Relaxed crystal structures

NbFeBe4 (F-43m), relaxed in r2SCAN:
{"group": "F-43m", "cell": {"a": 6.201}, "sites": [["Nb", "4a", 0, 0, 0], ["Fe", "4c", 0.25, 0.25, 0.25], ["Be", "16e", 0.6257, 0.6257, 0.6257]]}

K2NbAs2 (Ibam), relaxed in r2SCAN:
{"group": "Ibam", "cell": {"a": 7.337, "b": 13.505, "c": 6.489}, "sites": [["Nb", "4a", 0, 0, 0.25], ["As", "8j", 0.1901, 0.1001, 0], ["K", "8j", 0.1513, 0.3477, 0]]}

K3BaNb2As4 (Cm), relaxed in r2SCAN:
{"group": "Im", "cell": {"a": 13.537, "b": 6.361, "c": 7.336, "beta": 90.78}, "sites": [["Nb", "4b", 0, 0.2415, 0], ["As", "2a", 0.108, 0, 0.1905], ["As", "2a", 0.8979, 0, 0.7919], ["As", "2a", 0.5954, 0, 0.3045], ["As", "2a", 0.3983, 0, 0.6888], ["Ba", "2a", 0.3514, 0, 0.1502], ["K", "2a", 0.6528, 0, 0.8452], ["K", "2a", 0.8399, 0, 0.3237], ["K", "2a", 0.1472, 0, 0.6466]]}

KLi2BaNb2As4 (P-4m2), relaxed in r2SCAN:
{"group": "P-4m2", "cell": {"a": 4.218, "c": 13.685}, "sites": [["K", "1a", 0, 0, 0], ["Ba", "1c", 0.5, 0.5, 0.5], ["Nb", "2g", 0, 0.5, 0.2528], ["Li", "2g", 0, 0.5, 0.746], ["As", "2e", 0, 0, 0.3603], ["As", "2f", 0.5, 0.5, 0.1507]]}

MgNb4FeGa18 (Cmmm), relaxed in r2SCAN:
{"group": "Cmmm", "cell": {"a": 5.391, "b": 26.067, "c": 5.39}, "sites": [["Fe", "2a", 0, 0, 0], ["Mg", "2c", 0.5, 0, 0.5], ["Nb", "4i", 0, 0.3338, 0], ["Nb", "4j", 0, 0.1661, 0.5], ["Ga", "2b", 0.5, 0, 0], ["Ga", "2d", 0, 0, 0.5], ["Ga", "16r", 0.2482, 0.0821, 0.2482], ["Ga", "4i", 0, 0.1652, 0], ["Ga", "4j", 0, 0.3352, 0.5], ["Ga", "8m", 0.25, 0.25, 0.2508]]}
